Relaxed structures: Cu2GeSSe2

In Cu2GeSSe2, a fraction x of the Se atoms was replaced by Te. Every composition used one cell of 12 atoms with 4 of these sites, and the atoms and the lattice relaxed.

Cu2GeSSe2 (Cm), relaxed in r2SCAN (VASP):
{"group": "Cm", "cell": {"a": 6.683, "b": 11.572, "c": 3.914, "beta": 125.85}, "sites": [["Cu", "4b", 0.5, 0.1573, 0], ["Ge", "2a", 0.4964, 0.5, 0.9964], ["S", "2a", 0.2512, 0, 0.7511], ["Se", "4b", 0.2518, 0.3305, 0.7519]]}

Cu2GeSSe2 (Cm), relaxed in PBEsol (GPAW):
{"group": "Cm", "cell": {"a": 6.645, "b": 11.53, "c": 3.918, "beta": 126.12}, "sites": [["Cu", "4b", 0.4991, 0.1576, 0.9992], ["Ge", "2a", 0.0018, 0, 0.0017], ["S", "2a", 0.2459, 0.5, 0.2456], ["Se", "4b", 0.2514, 0.1711, 0.2515]]}

Cu4Ge2S2TeSe3 (P1), relaxed in PBEsol (GPAW):
12
Lattice="-3.9833 -0.0058 -5.401 -3.982 0.0061 5.4 -1.9919 5.8466 -2.6942" pbc="T T T"
Cu -4.103 4 -5.45
Ge -3.984 0.079 -5.361
Se -5.982 3.851 -4.023
Cu -5.971 1.855 -2.668
Cu -1.99 1.747 -2.636
Se -7.972 2.014 -1.37
Se -3.972 1.969 -1.359
S -7.983 5.844 -1.328
Cu -3.875 4.007 -0.077
Ge -3.979 0 0.027
Te -5.976 3.816 1.299
S -1.965 0.043 1.383

Cu2GeSTeSe (P1), relaxed in r2SCAN (VASP):
12
Lattice="-4.0479 -0.0086 -5.4941 -4.0467 0.0068 5.4932 -2.0226 5.9593 -2.739" pbc="T T T"
Ge -4.049 0.08 -5.42
Te -6.073 3.904 -4.125
Cu -6.068 1.796 -2.658
Cu -2.021 1.797 -2.658
Se -8.092 1.995 -1.374
Se -4.045 1.996 -1.373
Cu -8.096 4.085 -0.151
Cu -4.049 4.086 -0.15
Ge -4.048 0.088 0.074
S -6.07 0.041 1.386
S -2.022 0.041 1.387
Te -6.072 3.912 1.368

Cu2GeSTeSe (P1), relaxed in PBEsol (GPAW):
12
Lattice="-4.0387 -0.0093 -5.4372 -4.0385 0.0083 5.437 -2.0186 5.9293 -2.7094" pbc="T T T"
Ge -4.038 0.077 -5.355
Te -6.06 3.871 -4.091
Cu -6.056 1.789 -2.629
Cu -2.018 1.79 -2.629
Se -8.076 2.004 -1.375
Se -4.037 2.004 -1.375
Cu -8.08 4.062 -0.145
Cu -4.041 4.062 -0.145
Ge -4.038 0.085 0.082
Te -6.06 3.88 1.346
S -6.056 0.04 1.386
S -2.018 0.041 1.387

Cu4Ge2S2Te3Se (P1), relaxed in PBEsol (GPAW):
12
Lattice="-4.1054 -0.0026 -5.4639 -4.1079 0.001 5.4658 -2.0516 6.0103 -2.7301" pbc="T T T"
Ge -4.1 0.082 -5.345
Te -6.169 3.919 -4.132
Cu -6.275 1.822 -2.702
Se -8.217 2.026 -1.354
Te -4.106 2.066 -1.43
S -8.178 5.999 -1.326
Cu -8.21 4.095 -0.114
Cu -4.109 4.219 -0.094
Ge -4.11 0.001 0.136
Te -6.148 3.951 1.348
S -2.078 0.052 1.382
Cu -6.051 1.809 2.739

Cu2GeSTe2 (Cm), relaxed in r2SCAN (VASP):
{"group": "Cm", "cell": {"a": 6.965, "b": 12.253, "c": 4.167, "beta": 126.74}, "sites": [["Cu", "4b", 0.0123, 0.3493, 0.0121], ["Ge", "2a", 0.4706, 0.5, 0.971], ["S", "2a", 0.2471, 0.5, 0.2473], ["Te", "4b", 0.2532, 0.1704, 0.2531]]}

Cu2GeSTe2 (Cm), relaxed in PBEsol (GPAW):
{"group": "Cm", "cell": {"a": 6.899, "b": 12.188, "c": 4.152, "beta": 126.96}, "sites": [["Cu", "4b", 0.0118, 0.3491, 0.0114], ["Ge", "2a", 0.4697, 0.5, 0.9698], ["S", "2a", 0.2452, 0.5, 0.2456], ["Te", "4b", 0.2551, 0.1716, 0.2552]]}
